Relaxed structures from a DFT study of Mg on C's site next to interstitial H in C (Fd-3m)

They can include metastable forms, forms that only their symmetry keeps from distorting, and reference structures, such as a clean host or a free molecule. Many lattices were held, and may come from another functional. Learned potentials proposed many of the starting structures, and made any amorphous part.

A supercell with the defect (95 C, 1 H and 1 Mg atoms, charge +1, net moment 2 μB), relaxed in HSE06:
97
Lattice="-7.1196 3.5598 3.5598 -7.1196 -5.3397 1.7799 0 1.7799 8.8994" pbc="T T T"
C -3.995 -2.227 1.306
C -2.257 -0.484 1.328
C -4.866 -3.116 2.198
C -3.125 -1.345 2.222
C -1.362 0.402 2.222
C -4.886 0.457 2.224
C -7.753 -4.272 2.914
C -5.561 -2.055 2.953
C -7.554 -0.416 3.122
C -3.971 -0.412 3.117
C -5.778 1.337 3.112
C -2.216 1.346 3.116
Mg -7.195 -2.648 3.521
C -10.241 -3.116 4.013
C -4.853 -1.305 4.006
C -6.668 0.454 4.012
C -3.097 0.461 4.007
C -8.46 2.209 3.995
C -4.895 2.222 4.008
C -8.508 -1.268 4.066
H -6.192 -3.463 4.417
C -11.129 -2.222 4.901
C -9.386 -0.398 4.913
C -5.777 -0.437 4.898
C -2.216 -0.442 4.894
C -7.565 1.336 4.897
C -4.001 1.336 4.896
C -5.786 3.104 4.897
C -7.737 -2.027 5.15
C -8.473 -3.103 5.828
C -13.797 -1.385 5.75
C -10.251 -1.33 5.799
C -6.668 -1.301 5.832
C -4.893 0.445 5.786
C -1.332 0.441 5.783
C -8.461 0.462 5.798
C -6.677 2.221 5.786
C -3.125 2.214 5.797
C -7.556 -4.003 6.682
C -9.375 -2.222 6.71
C -5.778 -2.228 6.686
C -11.127 -0.443 6.684
C -7.565 -0.409 6.712
C -4.001 -0.449 6.672
C -9.346 1.341 6.68
C -5.784 1.334 6.676
C -2.224 1.322 6.665
C -7.558 3.107 6.675
C -6.673 -3.117 7.568
C -11.997 -1.364 7.573
C -8.461 -1.33 7.578
C -4.893 -1.336 7.566
C -10.234 0.445 7.568
C -3.114 0.439 7.558
C -6.675 0.461 7.58
C -8.455 2.227 7.567
C -4.9 2.22 7.564
C -6.668 3.987 7.585
C -4.009 1.327 8.444
C -11.123 -2.246 8.45
C -7.565 -2.23 8.451
C -9.347 -0.445 8.458
C -5.782 -0.444 8.451
C -11.112 1.332 8.459
C -7.561 1.343 8.459
C -5.785 3.107 8.463
C -12.795 -0.55 8.566
C -8.46 -3.132 9.325
C -10.251 -1.342 9.331
C -6.672 -1.343 9.335
C -8.456 0.446 9.345
C -4.895 0.447 9.331
C -10.228 2.224 9.346
C -6.672 2.236 9.334
C -3.133 2.21 9.337
C -11.981 0.434 9.38
C -9.386 -2.249 10.187
C -5.786 -2.229 10.229
C -7.556 -0.452 10.205
C -9.335 1.332 10.238
C -5.771 1.374 10.197
C -7.557 3.109 10.223
C -4.003 3.117 10.233
C -11.103 -0.446 10.255
C -8.517 -1.393 11.058
C -12.012 -1.335 11.129
C -10.226 0.444 11.134
C -6.619 0.501 11.072
C -8.451 2.226 11.119
C -6.672 3.987 11.107
C -12.9 -0.448 12.013
C -9.366 -0.45 12.028
C -11.123 1.335 12.016
C -9.341 3.109 12.003
C -7.565 4.853 11.974
C -12.016 0.442 12.905
C -10.241 2.238 12.892

A supercell with the defect (95 C, 1 H and 1 Mg atoms, charge +1, net moment 2 μB), relaxed in PBEsol:
97
Lattice="-7.1196 3.5598 3.5598 -7.1196 -5.3397 1.7799 0 1.7799 8.8994" pbc="T T T"
C -4 -2.228 1.308
C -2.263 -0.487 1.327
C -4.871 -3.12 2.2
C -3.129 -1.347 2.223
C -1.366 0.401 2.218
C -4.889 0.455 2.224
C -7.756 -4.277 2.91
C -5.565 -2.053 2.951
C -7.556 -0.42 3.124
C -3.974 -0.413 3.116
C -5.78 1.335 3.113
C -2.219 1.345 3.115
Mg -7.191 -2.678 3.558
C -10.242 -3.117 4.013
C -4.858 -1.308 4.01
C -6.67 0.452 4.012
C -3.099 0.46 4.008
C -8.463 2.207 3.996
C -4.897 2.22 4.008
C -8.508 -1.27 4.069
H -6.029 -3.39 4.329
C -11.13 -2.223 4.902
C -9.389 -0.398 4.914
C -5.78 -0.438 4.901
C -2.217 -0.442 4.894
C -7.567 1.336 4.897
C -4.003 1.334 4.897
C -5.786 3.102 4.898
C -7.744 -2.02 5.16
C -8.477 -3.101 5.829
C -13.797 -1.387 5.751
C -10.253 -1.331 5.799
C -6.668 -1.301 5.834
C -4.894 0.445 5.788
C -1.333 0.441 5.782
C -8.463 0.462 5.799
C -6.679 2.221 5.786
C -3.126 2.211 5.799
C -7.56 -3.999 6.679
C -9.379 -2.222 6.712
C -5.778 -2.229 6.688
C -11.127 -0.446 6.685
C -7.567 -0.408 6.715
C -4.002 -0.45 6.673
C -9.348 1.341 6.681
C -5.786 1.335 6.677
C -2.224 1.321 6.665
C -7.563 3.11 6.671
C -6.674 -3.116 7.568
C -11.991 -1.371 7.575
C -8.462 -1.331 7.58
C -4.894 -1.337 7.568
C -10.234 0.444 7.569
C -3.116 0.439 7.559
C -6.677 0.461 7.582
C -8.457 2.228 7.567
C -4.903 2.221 7.564
C -6.677 4.004 7.568
C -4.012 1.327 8.444
C -11.121 -2.25 8.452
C -7.566 -2.23 8.452
C -9.348 -0.446 8.46
C -5.784 -0.444 8.453
C -11.111 1.332 8.462
C -7.563 1.344 8.459
C -5.788 3.115 8.455
C -12.789 -0.538 8.554
C -8.461 -3.133 9.326
C -10.251 -1.343 9.332
C -6.674 -1.344 9.337
C -8.457 0.446 9.347
C -4.899 0.446 9.333
C -10.229 2.224 9.348
C -6.675 2.24 9.331
C -3.136 2.209 9.338
C -11.974 0.433 9.386
C -9.387 -2.251 10.188
C -5.788 -2.232 10.23
C -7.558 -0.455 10.21
C -9.336 1.332 10.24
C -5.775 1.374 10.197
C -7.559 3.109 10.223
C -4.005 3.116 10.233
C -11.101 -0.447 10.258
C -8.514 -1.396 11.061
C -12.013 -1.334 11.128
C -10.224 0.443 11.137
C -6.628 0.495 11.078
C -8.453 2.224 11.12
C -6.673 3.985 11.107
C -9.363 -0.451 12.03
C -12.902 -0.449 12.013
C -11.124 1.334 12.018
C -9.344 3.108 12.003
C -7.567 4.85 11.973
C -12.018 0.441 12.905
C -10.244 2.238 12.893

A supercell with the defect (95 C, 1 H and 1 Mg atoms, charge +1, net moment 2 μB), relaxed in RPBE:
97
Lattice="-7.1196 3.5598 3.5598 -7.1196 -5.3397 1.7799 0 1.7799 8.8994" pbc="T T T"
C -3.996 -2.227 1.305
C -2.258 -0.485 1.328
C -4.868 -3.119 2.199
C -3.126 -1.346 2.222
C -1.362 0.402 2.221
C -4.885 0.457 2.224
C -7.75 -4.27 2.92
C -5.551 -2.048 2.946
C -7.554 -0.417 3.122
C -3.97 -0.411 3.116
C -5.778 1.337 3.112
C -2.216 1.345 3.116
Mg -7.184 -2.648 3.517
C -10.24 -3.116 4.013
C -4.854 -1.307 4.009
C -6.668 0.453 4.012
C -3.097 0.461 4.007
C -8.461 2.208 3.996
C -4.896 2.222 4.008
C -8.508 -1.271 4.068
H -6.191 -3.438 4.432
C -11.129 -2.223 4.901
C -9.387 -0.399 4.913
C -5.778 -0.439 4.899
C -2.216 -0.443 4.894
C -7.565 1.336 4.897
C -4.002 1.335 4.896
C -5.787 3.104 4.896
C -7.734 -2.033 5.147
C -8.473 -3.104 5.827
C -13.798 -1.385 5.752
C -10.251 -1.331 5.799
C -6.668 -1.303 5.831
C -4.893 0.445 5.787
C -1.332 0.441 5.782
C -8.461 0.461 5.798
C -6.677 2.221 5.786
C -3.126 2.214 5.797
C -7.557 -4.003 6.681
C -9.376 -2.222 6.71
C -5.778 -2.229 6.686
C -11.128 -0.444 6.684
C -7.565 -0.41 6.712
C -4.001 -0.45 6.672
C -9.346 1.341 6.68
C -5.784 1.334 6.676
C -2.224 1.322 6.664
C -7.559 3.108 6.674
C -6.673 -3.117 7.568
C -12 -1.361 7.571
C -8.461 -1.331 7.578
C -4.893 -1.337 7.566
C -10.234 0.445 7.568
C -3.114 0.439 7.558
C -6.676 0.46 7.58
C -8.456 2.227 7.567
C -4.901 2.22 7.564
C -6.67 3.99 7.582
C -11.125 -2.245 8.45
C -4.009 1.327 8.443
C -7.565 -2.231 8.451
C -9.347 -0.446 8.459
C -5.783 -0.444 8.451
C -11.112 1.332 8.46
C -7.562 1.343 8.459
C -5.786 3.108 8.461
C -12.796 -0.545 8.563
C -8.46 -3.133 9.325
C -10.252 -1.342 9.331
C -6.673 -1.343 9.335
C -8.457 0.446 9.345
C -4.896 0.446 9.33
C -10.228 2.224 9.347
C -6.673 2.237 9.333
C -3.133 2.209 9.338
C -11.979 0.435 9.382
C -9.386 -2.25 10.187
C -5.787 -2.231 10.23
C -7.556 -0.453 10.206
C -9.335 1.332 10.239
C -5.77 1.375 10.195
C -7.558 3.109 10.223
C -4.002 3.117 10.233
C -11.102 -0.446 10.256
C -8.517 -1.396 11.059
C -12.011 -1.335 11.129
C -10.225 0.444 11.135
C -6.62 0.502 11.071
C -8.451 2.225 11.119
C -6.672 3.986 11.107
C -9.364 -0.45 12.028
C -12.9 -0.449 12.013
C -11.123 1.334 12.016
C -9.341 3.109 12.002
C -7.566 4.852 11.974
C -12.016 0.441 12.905
C -10.242 2.237 12.891

A supercell with the defect (95 C, 1 H and 1 Mg atoms, charge +1, net moment 2 μB), relaxed in r2SCAN:
97
Lattice="-7.1196 3.5598 3.5598 -7.1196 -5.3397 1.7799 0 1.7799 8.8994" pbc="T T T"
C -3.99 -2.223 1.302
C -2.254 -0.48 1.328
C -4.865 -3.114 2.201
C -3.12 -1.343 2.221
C -1.358 0.405 2.221
C -4.883 0.458 2.223
C -7.743 -4.259 2.927
C -5.551 -2.052 2.948
C -7.554 -0.415 3.123
C -3.971 -0.412 3.116
C -5.78 1.337 3.113
C -2.219 1.344 3.117
Mg -7.189 -2.627 3.51
C -10.24 -3.116 4.014
C -4.854 -1.309 4.006
C -6.667 0.454 4.011
C -3.097 0.46 4.007
C -8.457 2.21 3.995
C -4.895 2.223 4.007
C -8.509 -1.271 4.07
H -6.224 -3.481 4.42
C -11.131 -2.222 4.902
C -9.386 -0.4 4.913
C -5.781 -0.439 4.899
C -2.217 -0.443 4.895
C -7.566 1.337 4.898
C -4.004 1.335 4.896
C -5.788 3.105 4.897
C -7.737 -2.038 5.146
C -8.474 -3.106 5.827
C -13.798 -1.382 5.753
C -10.25 -1.33 5.799
C -6.673 -1.305 5.83
C -4.893 0.444 5.786
C -1.33 0.44 5.783
C -8.459 0.462 5.798
C -6.675 2.221 5.786
C -3.124 2.214 5.798
C -7.558 -4.005 6.682
C -9.377 -2.224 6.711
C -5.781 -2.229 6.685
C -11.127 -0.443 6.685
C -7.566 -0.409 6.713
C -4.002 -0.45 6.672
C -9.346 1.341 6.68
C -5.786 1.334 6.677
C -2.225 1.322 6.665
C -7.56 3.108 6.675
C -6.672 -3.117 7.568
C -11.997 -1.362 7.573
C -8.46 -1.331 7.579
C -4.892 -1.337 7.565
C -10.231 0.445 7.568
C -3.112 0.439 7.558
C -6.675 0.46 7.58
C -8.454 2.227 7.567
C -4.899 2.219 7.564
C -6.665 3.986 7.585
C -4.009 1.328 8.443
C -11.125 -2.245 8.451
C -7.566 -2.231 8.451
C -9.348 -0.446 8.459
C -5.783 -0.444 8.451
C -11.112 1.331 8.459
C -7.562 1.343 8.459
C -5.786 3.106 8.463
C -12.797 -0.547 8.562
C -8.459 -3.132 9.325
C -10.25 -1.342 9.331
C -6.671 -1.343 9.334
C -8.454 0.446 9.345
C -4.892 0.447 9.329
C -10.227 2.223 9.346
C -6.672 2.235 9.334
C -3.131 2.211 9.337
C -11.982 0.435 9.377
C -9.387 -2.248 10.189
C -5.787 -2.229 10.229
C -7.557 -0.454 10.205
C -9.336 1.331 10.239
C -5.77 1.374 10.195
C -7.559 3.109 10.224
C -4.004 3.117 10.234
C -11.106 -0.446 10.254
C -8.514 -1.399 11.061
C -12.01 -1.335 11.129
C -10.225 0.444 11.134
C -6.615 0.502 11.07
C -8.449 2.225 11.119
C -6.672 3.987 11.107
C -9.368 -0.45 12.029
C -12.902 -0.449 12.013
C -11.124 1.335 12.016
C -9.342 3.109 12.003
C -7.565 4.853 11.975
C -12.015 0.443 12.905
C -10.24 2.24 12.891
